Relaxed structures from a DFT study of Cu on Co's site at the basal ⟨a⟩ edge dislocation in Co (P63/mmc)

They can include metastable forms and reference structures, such as a clean host or a free molecule. Learned potentials proposed many of the starting structures, and made any amorphous part.

The defect in the dipole's cell (Co743Cu, net moment 1233.5 μB), relaxed in RPBE with the first 502 atoms held:
744
Lattice="39.1538 0 0 0.0682 24.4975 2.1788 0 0 8.7151" pbc="T T T"
Co 9.427 5.296 0.511
Co 12.111 5.293 0.528
Co 6.728 5.303 0.561
Co 14.832 5.261 0.603
Co 19.924 0.987 0.742
Co 17.309 1.12 0.718
Co 14.694 1.227 0.691
Co 6.795 1.272 0.68
Co 9.428 1.291 0.673
Co 12.07 1.279 0.676
Co 25.227 4.828 0.71
Co 22.678 4.904 0.705
Co 20.113 5.01 0.694
Co 17.511 5.135 0.667
Co 25.126 0.775 0.777
Co 22.529 0.862 0.76
Co 5.88 9.446 0.857
Co 10.704 9.447 0.927
Co 8.297 9.457 0.914
Co 13.114 9.45 0.887
Co 8.098 3.301 1.234
Co 10.758 3.294 1.22
Co 16.056 3.208 1.316
Co 13.414 3.287 1.257
Co 24.245 15.09 1.342
Co 23.881 2.838 1.432
Co 21.295 2.939 1.408
Co 18.688 3.068 1.37
Co 24.046 6.899 1.417
Co 21.556 6.989 1.432
Co 24.162 10.996 1.392
Co 21.711 11.099 1.433
Co 21.816 15.221 1.413
Co 19.091 7.109 1.463
Co 16.668 7.256 1.538
Co 19.27 11.233 1.478
Co 16.831 11.371 1.524
Co 19.377 15.364 1.459
Co 2.073 15.455 1.482
Co 4.541 15.55 1.504
Co 16.923 15.485 1.489
Co 7.018 15.61 1.521
Co 9.498 15.634 1.53
Co 11.977 15.621 1.527
Co 14.454 15.571 1.511
Co 7.053 11.51 1.598
Co 9.497 11.519 1.625
Co 11.937 11.513 1.614
Co 14.385 11.471 1.573
Co 7.105 7.394 1.748
Co 14.284 7.38 1.679
Co 9.499 7.357 1.81
Co 11.901 7.366 1.789
Co 29.078 17.145 2.542
Co 26.68 17.123 2.584
Co 31.478 17.118 2.581
Co 8.084 5.301 2.708
Co 10.768 5.293 2.689
Co 13.466 5.29 2.739
Co 26.629 12.991 2.748
Co 24.3 17.139 2.715
Co 33.857 17.119 2.71
Co 16.184 5.202 2.819
Co 24.104 8.946 2.848
Co 24.179 13.047 2.793
Co 21.736 13.16 2.842
Co 21.909 17.282 2.842
Co 36.248 17.255 2.838
Co 23.828 0.813 2.948
Co 21.228 0.921 2.93
Co 18.617 1.054 2.909
Co 5.487 1.244 2.867
Co 16.001 1.18 2.883
Co 8.109 1.286 2.854
Co 10.75 1.288 2.852
Co 13.384 1.26 2.861
Co 23.953 4.862 2.887
Co 21.398 4.954 2.88
Co 18.818 5.07 2.862
Co 21.639 9.041 2.872
Co 19.189 9.169 2.905
Co 19.297 13.301 2.887
Co 16.854 13.429 2.932
Co 19.474 17.422 2.902
Co 38.682 17.392 2.898
Co 2 17.507 2.923
Co 17 17.535 2.927
Co 4.494 17.596 2.936
Co 14.507 17.618 2.94
Co 6.996 17.656 2.944
Co 9.501 17.681 2.947
Co 12.005 17.668 2.946
Co 1.774 21.559 2.94
Co 17.234 21.588 2.938
Co 4.356 21.657 2.92
Co 6.929 21.723 2.91
Co 12.077 21.736 2.91
Co 14.652 21.68 2.919
Co 9.502 21.751 2.907
Co 26.424 0.747 2.964
Co 16.754 9.315 2.956
Co 14.325 9.43 3.032
Co 4.591 13.5 2.958
Co 14.402 13.522 2.971
Co 7.047 13.562 2.987
Co 9.499 13.581 2.998
Co 11.949 13.57 2.994
Co 22.46 21.324 3.022
Co 35.703 21.3 3.024
Co 38.328 21.434 2.974
Co 19.834 21.465 2.972
Co 9.501 9.449 3.107
Co 7.091 9.462 3.068
Co 11.908 9.45 3.091
Co 25.101 21.222 3.082
Co 27.752 21.205 3.129
Co 30.413 21.201 3.13
Co 33.064 21.208 3.083
Co 6.774 3.299 3.437
Co 9.428 3.297 3.399
Co 12.088 3.293 3.412
Co 27.871 15.05 3.433
Co 17.375 3.14 3.523
Co 14.736 3.26 3.465
Co 25.459 15.054 3.483
Co 25.169 2.801 3.617
Co 22.59 2.884 3.6
Co 19.995 3.001 3.57
Co 22.799 6.94 3.602
Co 20.319 7.046 3.622
Co 22.936 11.042 3.591
Co 25.389 10.961 3.555
Co 20.49 11.164 3.634
Co 23.031 15.149 3.56
Co 20.598 15.294 3.617
Co 3.142 19.59 3.646
Co 15.861 19.616 3.647
Co 5.689 19.667 3.643
Co 8.231 19.712 3.642
Co 10.772 19.718 3.642
Co 13.314 19.685 3.644
Co 21.213 23.411 3.63
Co 18.601 23.545 3.607
Co 3.012 23.633 3.595
Co 5.606 23.722 3.579
Co 13.402 23.739 3.573
Co 15.998 23.662 3.589
Co 8.2 23.768 3.565
Co 10.802 23.773 3.561
Co 17.873 7.18 3.671
Co 18.051 11.304 3.68
Co 15.61 11.429 3.727
Co 18.152 15.428 3.654
Co 3.305 15.506 3.672
Co 15.69 15.533 3.68
Co 5.779 15.585 3.692
Co 8.258 15.627 3.706
Co 10.738 15.632 3.709
Co 13.216 15.601 3.699
Co 34.491 19.244 3.732
Co 23.664 19.266 3.73
Co 21.01 19.397 3.677
Co 37.147 19.369 3.677
Co 0.583 19.487 3.654
Co 18.421 19.517 3.656
Co 26.449 23.228 3.676
Co 29.087 23.209 3.681
Co 23.829 23.294 3.657
Co 15.473 7.331 3.782
Co 5.828 11.487 3.755
Co 8.277 11.519 3.794
Co 10.717 11.517 3.803
Co 13.16 11.499 3.775
Co 26.388 19.205 3.81
Co 29.078 19.205 3.846
Co 31.767 19.197 3.812
Co 13.095 7.382 3.925
Co 8.299 7.373 3.97
Co 10.701 7.354 3.988
Co 27.876 17.14 4.731
Co 30.28 17.137 4.73
Co 25.489 17.111 4.819
Co 32.668 17.101 4.815
Co 6.728 5.302 4.919
Co 9.427 5.296 4.868
Co 12.111 5.294 4.886
Co 25.404 13.011 4.948
Co 14.694 1.227 5.049
Co 6.795 1.272 5.037
Co 9.428 1.291 5.031
Co 12.07 1.279 5.034
Co 17.511 5.135 5.024
Co 14.831 5.261 4.96
Co 25.342 8.911 5.017
Co 22.87 8.989 5.038
Co 22.956 13.097 4.997
Co 20.517 13.23 5.044
Co 23.109 17.205 4.966
Co 35.048 17.182 4.961
Co 25.126 0.775 5.135
Co 22.529 0.862 5.118
Co 19.924 0.987 5.099
Co 17.309 1.12 5.075
Co 25.227 4.828 5.067
Co 22.678 4.904 5.063
Co 20.113 5.01 5.052
Co 20.412 9.102 5.065
Co 17.97 9.241 5.106
Co 18.077 13.368 5.088
Co 15.628 13.481 5.131
Co 37.459 17.326 5.054
Co 20.697 17.355 5.057
Co 0.76 17.452 5.092
Co 18.241 17.482 5.096
Co 3.245 17.555 5.109
Co 5.744 17.63 5.119
Co 13.257 17.647 5.123
Co 15.755 17.58 5.113
Co 8.248 17.673 5.125
Co 10.753 17.679 5.126
Co 0.477 21.499 5.134
Co 18.531 21.53 5.132
Co 3.067 21.612 5.108
Co 15.941 21.639 5.106
Co 5.642 21.695 5.093
Co 8.215 21.742 5.087
Co 10.789 21.749 5.087
Co 13.364 21.713 5.092
Co 5.88 9.446 5.214
Co 15.539 9.382 5.171
Co 13.114 9.45 5.245
Co 5.819 13.536 5.153
Co 8.274 13.576 5.174
Co 10.724 13.579 5.176
Co 13.175 13.552 5.164
Co 34.384 21.243 5.232
Co 23.78 21.263 5.231
Co 21.144 21.395 5.174
Co 37.018 21.367 5.176
Co 10.704 9.447 5.285
Co 8.297 9.457 5.272
Co 26.425 21.207 5.288
Co 29.083 21.204 5.315
Co 31.741 21.198 5.289
Co 8.099 3.301 5.591
Co 10.759 3.294 5.577
Co 13.414 3.287 5.615
Co 26.667 15.046 5.632
Co 29.075 15.052 5.604
Co 18.688 3.068 5.727
Co 16.056 3.208 5.674
Co 24.162 10.996 5.749
Co 24.245 15.089 5.7
Co 6.902 23.75 5.75
Co 9.5 23.775 5.739
Co 12.103 23.761 5.744
Co 23.881 2.838 5.789
Co 21.295 2.939 5.766
Co 24.046 6.899 5.774
Co 21.556 6.989 5.789
Co 19.091 7.109 5.82
Co 21.711 11.099 5.791
Co 19.27 11.233 5.835
Co 21.816 15.221 5.771
Co 19.377 15.364 5.816
Co 2.073 15.455 5.839
Co 16.923 15.485 5.847
Co 38.447 19.429 5.842
Co 1.865 19.542 5.828
Co 19.71 19.459 5.843
Co 4.416 19.633 5.823
Co 17.138 19.57 5.829
Co 6.96 19.694 5.821
Co 9.501 19.72 5.82
Co 12.043 19.706 5.822
Co 14.587 19.655 5.824
Co 22.522 23.348 5.822
Co 25.137 23.254 5.847
Co 19.906 23.478 5.797
Co 17.298 23.608 5.777
Co 4.309 23.683 5.766
Co 14.7 23.706 5.76
Co 16.668 7.256 5.895
Co 16.831 11.371 5.882
Co 14.385 11.471 5.93
Co 4.541 15.55 5.861
Co 7.018 15.61 5.879
Co 9.498 15.634 5.888
Co 11.977 15.621 5.884
Co 14.454 15.571 5.869
Co 22.325 19.331 5.877
Co 35.831 19.305 5.878
Co 27.766 23.214 5.859
Co 14.284 7.38 6.036
Co 7.053 11.51 5.956
Co 9.497 11.519 5.982
Co 11.937 11.513 5.972
Co 25.026 19.218 5.951
Co 27.737 19.205 6.015
Co 30.42 19.202 6.016
Co 33.129 19.204 5.953
Co 7.105 7.393 6.106
Co 11.901 7.366 6.147
Co 9.498 7.357 6.167
Co 26.68 17.123 6.941
Co 29.078 17.146 6.9
Co 31.477 17.117 6.939
Co 10.768 5.293 7.047
Co 8.084 5.301 7.065
Co 13.467 5.29 7.097
Co 26.629 12.991 7.106
Co 24.3 17.137 7.073
Co 33.857 17.12 7.067
Co 5.487 1.244 7.225
Co 16.001 1.18 7.24
Co 8.109 1.286 7.211
Co 10.75 1.288 7.21
Co 13.385 1.26 7.218
Co 23.953 4.862 7.244
Co 21.398 4.954 7.237
Co 18.818 5.07 7.22
Co 16.184 5.202 7.176
Co 24.104 8.946 7.205
Co 21.639 9.041 7.229
Co 24.179 13.047 7.151
Co 21.736 13.16 7.199
Co 19.297 13.3 7.245
Co 21.909 17.282 7.2
Co 36.248 17.255 7.195
Co 26.424 0.747 7.322
Co 23.828 0.813 7.305
Co 21.228 0.921 7.288
Co 18.617 1.054 7.266
Co 19.189 9.169 7.262
Co 16.754 9.314 7.314
Co 16.854 13.429 7.289
Co 4.591 13.5 7.315
Co 14.402 13.522 7.328
Co 7.047 13.562 7.345
Co 19.474 17.422 7.259
Co 38.682 17.392 7.256
Co 2 17.507 7.28
Co 17.001 17.535 7.285
Co 4.494 17.596 7.293
Co 14.507 17.618 7.297
Co 6.996 17.656 7.302
Co 9.501 17.681 7.305
Co 12.005 17.668 7.304
Co 38.328 21.434 7.332
Co 19.834 21.465 7.33
Co 1.774 21.558 7.298
Co 17.234 21.588 7.296
Co 4.356 21.658 7.278
Co 6.929 21.723 7.268
Co 12.077 21.736 7.267
Co 14.652 21.68 7.276
Co 9.502 21.751 7.265
Co 14.325 9.43 7.389
Co 7.091 9.461 7.426
Co 11.908 9.45 7.449
Co 9.499 13.581 7.356
Co 11.949 13.57 7.351
Co 25.101 21.222 7.439
Co 33.064 21.208 7.441
Co 22.461 21.324 7.38
Co 35.703 21.3 7.382
Co 9.501 9.449 7.464
Co 27.753 21.205 7.486
Co 30.413 21.201 7.487
Co 6.773 3.299 7.794
Co 9.428 3.296 7.756
Co 12.088 3.293 7.769
Co 14.736 3.26 7.823
Co 25.459 15.055 7.841
Co 27.871 15.051 7.79
Co 19.995 3.001 7.927
Co 17.375 3.14 7.881
Co 22.936 11.042 7.948
Co 25.389 10.961 7.912
Co 23.031 15.149 7.917
Co 5.605 23.722 7.937
Co 13.402 23.739 7.93
Co 15.998 23.662 7.947
Co 8.2 23.768 7.922
Co 10.802 23.773 7.919
Co 25.169 2.801 7.975
Co 22.59 2.884 7.958
Co 22.799 6.94 7.959
Co 20.319 7.046 7.98
Co 17.873 7.18 8.028
Co 20.49 11.164 7.992
Co 18.051 11.304 8.037
Co 20.598 15.294 7.975
Co 18.152 15.428 8.011
Co 3.305 15.506 8.03
Co 15.69 15.532 8.037
Co 5.779 15.585 8.049
Co 21.01 19.397 8.035
Co 37.147 19.368 8.035
Co 0.583 19.487 8.012
Co 18.421 19.517 8.013
Co 3.142 19.59 8.003
Co 15.861 19.616 8.005
Co 5.689 19.667 8
Co 8.231 19.712 7.999
Co 10.772 19.718 8
Co 13.314 19.685 8.001
Co 26.449 23.228 8.033
Co 29.087 23.209 8.039
Co 23.829 23.294 8.014
Co 21.214 23.411 7.987
Co 18.601 23.545 7.965
Co 3.012 23.633 7.953
Co 15.473 7.33 8.139
Co 15.61 11.429 8.085
Co 5.828 11.487 8.112
Co 13.16 11.5 8.132
Co 8.258 15.627 8.063
Co 10.738 15.632 8.067
Co 13.216 15.601 8.056
Co 34.491 19.245 8.09
Co 23.664 19.265 8.088
Co 8.276 11.519 8.152
Co 10.717 11.517 8.16
Co 26.389 19.205 8.168
Co 29.079 19.205 8.204
Co 31.768 19.196 8.169
Co 8.298 7.372 8.327
Co 10.701 7.354 8.346
Co 13.095 7.382 8.282
Co 27.876 17.14 9.089
Co 30.281 17.137 9.088
Co 25.489 17.112 9.176
Co 32.668 17.101 9.172
Co 25.404 13.012 9.306
Co 23.109 17.205 9.323
Co 35.048 17.182 9.318
Co 25.342 8.911 9.374
Co 22.87 8.989 9.395
Co 20.412 9.102 9.423
Co 22.956 13.097 9.354
Co 20.517 13.23 9.401
Co 18.077 13.368 9.446
Co 37.459 17.326 9.411
Co 20.697 17.355 9.415
Co 0.76 17.452 9.449
Co 5.642 21.695 9.45
Co 8.215 21.742 9.444
Co 10.789 21.749 9.444
Co 13.364 21.713 9.449
Co 17.97 9.241 9.464
Co 15.539 9.382 9.529
Co 5.819 13.536 9.511
Co 15.628 13.481 9.489
Co 8.274 13.576 9.531
Co 10.724 13.579 9.534
Co 13.175 13.551 9.521
Co 18.241 17.482 9.453
Co 3.245 17.555 9.466
Co 5.744 17.63 9.477
Co 13.257 17.647 9.48
Co 15.755 17.58 9.471
Co 8.248 17.673 9.482
Co 10.753 17.679 9.484
Co 21.144 21.395 9.532
Co 37.018 21.367 9.533
Co 0.477 21.499 9.492
Co 18.531 21.53 9.49
Co 3.066 21.612 9.465
Co 15.941 21.639 9.463
Co 26.425 21.207 9.645
Co 31.741 21.198 9.647
Co 34.384 21.243 9.589
Co 23.78 21.263 9.588
Co 29.083 21.204 9.672
Co 26.667 15.047 9.99
Co 29.075 15.052 9.961
Co 17.298 23.608 10.134
Co 4.309 23.683 10.124
Co 6.902 23.75 10.108
Co 14.7 23.706 10.117
Co 9.5 23.776 10.097
Co 12.103 23.761 10.102
Co 22.325 19.33 10.234
Co 35.831 19.305 10.236
Co 38.447 19.429 10.2
Co 1.865 19.542 10.185
Co 19.71 19.459 10.2
Co 4.416 19.632 10.18
Co 17.138 19.57 10.187
Co 6.96 19.694 10.178
Co 9.501 19.72 10.178
Co 12.043 19.706 10.179
Co 14.587 19.655 10.181
Co 27.766 23.214 10.216
Co 22.522 23.348 10.18
Co 25.137 23.254 10.204
Co 19.906 23.478 10.154
Co 25.026 19.219 10.308
Co 33.129 19.204 10.31
Co 27.738 19.205 10.373
Co 30.42 19.201 10.373
Co 4.013 5.225 0.642
Co 38.115 0.954 0.747
Co 1.569 1.084 0.726
Co 4.181 1.202 0.7
Co 27.769 4.785 0.712
Co 30.31 4.781 0.713
Co 32.849 4.817 0.715
Co 35.398 4.871 0.718
Co 37.957 4.984 0.706
Co 1.379 5.1 0.686
Co 27.724 0.73 0.791
Co 30.326 0.726 0.792
Co 32.924 0.76 0.78
Co 35.516 0.837 0.765
Co 2.816 3.166 1.345
Co 5.452 3.277 1.287
Co 29.031 2.748 1.447
Co 26.456 2.773 1.443
Co 31.606 2.763 1.446
Co 34.179 2.826 1.439
Co 36.756 2.917 1.422
Co 0.197 3.03 1.391
Co 26.545 6.84 1.409
Co 29.049 6.818 1.406
Co 31.552 6.834 1.409
Co 34.058 6.885 1.434
Co 36.554 6.966 1.444
Co 39.037 7.077 1.449
Co 26.615 10.937 1.364
Co 29.065 10.919 1.356
Co 31.516 10.931 1.363
Co 33.972 10.977 1.389
Co 36.425 11.07 1.427
Co 36.336 15.196 1.408
Co 2.326 7.209 1.495
Co 38.872 11.201 1.465
Co 2.16 11.333 1.507
Co 38.774 15.332 1.452
Co 4.727 7.352 1.607
Co 4.603 11.448 1.552
Co 29.07 12.981 2.729
Co 31.512 12.983 2.746
Co 2.687 5.163 2.847
Co 5.365 5.279 2.782
Co 26.58 8.887 2.83
Co 29.058 8.865 2.823
Co 31.538 8.88 2.829
Co 34.016 8.933 2.85
Co 33.962 13.03 2.79
Co 36.408 13.135 2.836
Co 36.814 0.894 2.935
Co 0.265 1.02 2.916
Co 2.875 1.147 2.892
Co 26.498 4.802 2.89
Co 29.039 4.779 2.891
Co 31.58 4.795 2.891
Co 34.123 4.847 2.895
Co 36.674 4.932 2.891
Co 0.085 5.041 2.875
Co 36.489 9.02 2.871
Co 38.946 9.135 2.893
Co 2.235 9.27 2.933
Co 38.848 13.268 2.879
Co 2.139 13.396 2.918
Co 29.025 0.723 2.973
Co 31.626 0.738 2.966
Co 34.219 0.795 2.951
Co 4.666 9.403 2.997
Co 30.278 15.047 3.432
Co 1.504 3.099 3.549
Co 4.133 3.23 3.496
Co 27.841 10.924 3.537
Co 30.29 10.92 3.536
Co 32.691 15.042 3.48
Co 27.743 2.755 3.625
Co 30.318 2.751 3.625
Co 32.89 2.789 3.622
Co 35.466 2.861 3.613
Co 38.052 2.97 3.587
Co 27.797 6.824 3.586
Co 30.302 6.821 3.585
Co 25.295 6.865 3.591
Co 32.805 6.856 3.591
Co 35.308 6.923 3.606
Co 37.8 7.02 3.616
Co 1.109 7.141 3.644
Co 32.743 10.95 3.553
Co 35.2 11.024 3.587
Co 37.651 11.134 3.625
Co 35.12 15.125 3.554
Co 37.553 15.264 3.612
Co 0.845 15.396 3.647
Co 36.956 23.382 3.635
Co 0.411 23.511 3.614
Co 3.532 7.281 3.721
Co 0.94 11.266 3.664
Co 3.38 11.396 3.708
Co 31.725 23.218 3.678
Co 34.342 23.274 3.661
Co 5.917 7.396 3.861
Co 27.85 12.983 4.912
Co 30.29 12.98 4.911
Co 32.737 12.999 4.946
Co 1.38 5.101 5.043
Co 4.013 5.226 4.999
Co 27.819 8.871 5.004
Co 30.297 8.868 5.003
Co 32.775 8.902 5.014
Co 35.255 8.972 5.033
Co 35.186 13.077 4.993
Co 37.628 13.2 5.037
Co 27.724 0.73 5.149
Co 30.326 0.726 5.15
Co 32.923 0.762 5.138
Co 35.516 0.838 5.122
Co 38.115 0.956 5.104
Co 1.57 1.085 5.083
Co 4.181 1.202 5.058
Co 27.769 4.785 5.069
Co 30.309 4.781 5.07
Co 32.849 4.817 5.068
Co 35.397 4.886 5.067
Co 37.956 4.983 5.059
Co 37.721 9.075 5.057
Co 1.016 9.201 5.09
Co 3.451 9.34 5.14
Co 0.916 13.333 5.077
Co 3.364 13.453 5.117
Co 5.452 3.277 5.645
Co 31.482 15.039 5.63
Co 0.199 3.032 5.748
Co 2.816 3.167 5.703
Co 26.615 10.937 5.722
Co 29.065 10.919 5.713
Co 31.515 10.93 5.72
Co 33.971 10.977 5.748
Co 33.904 15.073 5.695
Co 29.03 2.748 5.805
Co 26.456 2.773 5.801
Co 31.603 2.764 5.803
Co 34.176 2.826 5.796
Co 36.758 2.917 5.78
Co 26.545 6.84 5.767
Co 29.048 6.818 5.765
Co 31.547 6.834 5.765
Co 34.045 6.885 5.769
Co 36.569 6.97 5.778
Co 39.042 7.077 5.804
Co 36.427 11.07 5.785
Co 38.874 11.201 5.822
Co 36.335 15.195 5.765
Co 38.774 15.332 5.81
Co 33.036 23.24 5.85
Co 35.649 23.324 5.826
Co 38.261 23.446 5.803
Co 1.713 23.574 5.783
Co 2.328 7.209 5.854
Co 2.16 11.333 5.864
Co 4.603 11.449 5.91
Co 30.408 23.209 5.859
Co 4.728 7.352 5.964
Co 5.365 5.279 7.139
Co 29.07 12.981 7.086
Co 31.512 12.982 7.104
Co 33.961 13.034 7.147
Co 2.875 1.147 7.249
Co 26.497 4.802 7.247
Co 29.039 4.779 7.249
Co 31.577 4.794 7.249
Co 34.115 4.831 7.245
Co 36.683 4.917 7.242
Co 0.089 5.04 7.233
Co 2.687 5.163 7.205
Co 26.579 8.887 7.188
Co 29.058 8.865 7.181
Co 31.535 8.882 7.187
Co 34.013 8.948 7.2
Co 36.491 9.034 7.223
Co 36.409 13.138 7.194
Co 38.848 13.267 7.237
Co 29.025 0.723 7.33
Co 31.626 0.739 7.324
Co 34.218 0.793 7.308
Co 36.816 0.892 7.292
Co 0.264 1.02 7.273
Co 38.948 9.137 7.251
Co 2.235 9.27 7.291
Co 2.139 13.396 7.276
Co 4.666 9.403 7.354
Co 30.278 15.047 7.789
Co 32.69 15.043 7.838
Co 38.051 2.974 7.944
Co 1.504 3.098 7.907
Co 4.133 3.23 7.854
Co 27.796 6.824 7.944
Co 30.3 6.821 7.944
Co 25.294 6.865 7.948
Co 32.793 6.855 7.941
Co 27.841 10.924 7.894
Co 30.289 10.92 7.893
Co 32.743 10.946 7.91
Co 35.199 11.044 7.944
Co 35.119 15.127 7.912
Co 27.743 2.755 7.982
Co 30.318 2.751 7.983
Co 32.891 2.792 7.979
Co 35.467 2.845 7.967
Cu 35.308 6.922 7.959
Co 37.813 7.019 7.966
Co 1.11 7.141 8.004
Co 37.65 11.13 7.982
Co 0.94 11.266 8.022
Co 37.553 15.265 7.969
Co 0.845 15.396 8.004
Co 31.725 23.219 8.035
Co 34.343 23.274 8.017
Co 36.955 23.382 7.992
Co 0.411 23.512 7.971
Co 3.534 7.281 8.078
Co 3.38 11.396 8.066
Co 5.916 7.396 8.218
Co 27.85 12.983 9.27
Co 30.29 12.98 9.269
Co 32.737 13.002 9.303
Co 27.819 8.871 9.361
Co 30.298 8.868 9.362
Co 32.777 8.9 9.374
Co 35.255 8.99 9.399
Co 37.722 9.075 9.418
Co 1.015 9.201 9.448
Co 35.186 13.079 9.352
Co 37.628 13.202 9.394
Co 0.916 13.334 9.435
Co 3.451 9.34 9.498
Co 3.364 13.453 9.475
Co 31.482 15.039 9.988
Co 33.904 15.072 10.053
Co 1.713 23.574 10.14
Co 30.409 23.209 10.217
Co 33.035 23.239 10.208
Co 35.649 23.323 10.184
Co 38.261 23.445 10.161
